Relaxed structures: GaAs0.0625Sb0.9375/In0.75Ga0.25As on InP(001)

Each layer is strained to the substrate's lattice, and an alloy is one quasirandom cell.

A superlattice of the two layers (As26Ga29In19Sb22), relaxed in r2SCAN:
96
Lattice="8.3226 0 0 0 8.3226 0 0 0 36.9935" pbc="T T T"
Ga 0.01 4.164 0.813
Ga 4.149 4.164 0.825
Ga 0.093 8.318 0.865
Ga 4.075 8.318 0.9
Sb 2.076 4.162 2.386
Sb 6.244 4.164 2.372
As 2.075 8.32 2.357
Sb 6.253 8.319 2.368
Ga 2.076 1.979 3.839
Ga 2.076 6.342 3.842
Ga 6.245 2.078 3.926
Ga 6.245 6.244 3.932
Sb 0.02 2.062 5.462
Sb 4.141 2.06 5.454
Sb 0.021 6.261 5.464
Sb 4.14 6.262 5.457
Ga 0 0.001 7.048
Ga 4.161 0.001 7.045
Ga 0.018 4.161 7.02
Ga 4.145 4.161 7.015
Sb 2.081 0.001 8.607
Sb 6.241 0.001 8.605
Sb 2.081 4.161 8.607
Sb 6.243 4.162 8.601
Ga 2.08 2.08 10.171
Ga 6.244 2.066 10.187
Ga 2.08 6.244 10.171
Ga 6.244 6.257 10.187
Sb 4.149 2.06 11.747
Sb 4.149 6.263 11.747
Sb 0.014 2.054 11.756
Sb 0.014 6.27 11.756
Ga -0.001 4.161 13.274
Ga 4.165 4.161 13.274
Ga 0.09 0.001 13.395
Ga 4.074 0.001 13.366
Sb 2.082 4.162 14.823
Sb 6.244 4.161 14.837
As 2.1 0.002 14.854
Sb 6.226 0.002 14.873
Ga 2.102 2.001 16.318
Ga 2.102 6.324 16.316
Ga 6.226 2.094 16.424
Ga 6.226 6.23 16.42
Sb 0.033 2.061 17.901
Sb 0.031 6.263 17.895
Sb 4.134 2.144 17.967
Sb 4.135 6.18 17.961
Ga 4.136 4.166 19.633
In 0.029 4.166 19.688
In 0.004 8.319 19.725
In 4.161 8.319 19.684
As 6.121 4.166 21.098
As 2.208 4.173 21.161
As 6.221 8.317 21.249
As 2.105 8.307 21.267
In 6.172 2.116 22.748
In 2.153 2.103 22.768
In 2.156 6.215 22.816
In 6.176 6.206 22.765
As 8.317 2.097 24.216
As 8.304 6.226 24.263
As 4.169 2.085 24.439
As 4.194 6.236 24.484
Ga 4.18 0.021 25.827
In 8.293 0.022 25.798
Ga 4.182 4.14 25.826
In 8.296 4.141 25.805
As 2.179 0.001 27.234
As 2.173 4.159 27.21
As 6.133 0.096 27.326
As 6.144 4.066 27.302
In 2.13 2.098 28.792
Ga 6.175 2.099 28.782
In 2.144 6.223 28.79
In 6.185 6.227 28.785
As 8.213 2.086 30.165
As 4.257 2.176 30.336
As 0 6.242 30.262
As 4.169 6.143 30.433
In 4.181 0.023 31.835
In 8.299 0.029 31.783
Ga 4.193 4.138 31.842
In 8.294 4.137 31.796
As 2.169 4.133 33.243
As 2.063 0.019 33.34
As 6.156 4.154 33.333
As 6.256 0.004 33.391
In 2.096 6.213 34.847
In 2.096 2.104 34.889
In 6.229 2.083 34.942
In 6.23 6.237 34.929
As 0.025 2.082 36.485
As 4.136 2.064 36.514
As 0.033 6.239 36.466
As 4.129 6.257 36.494
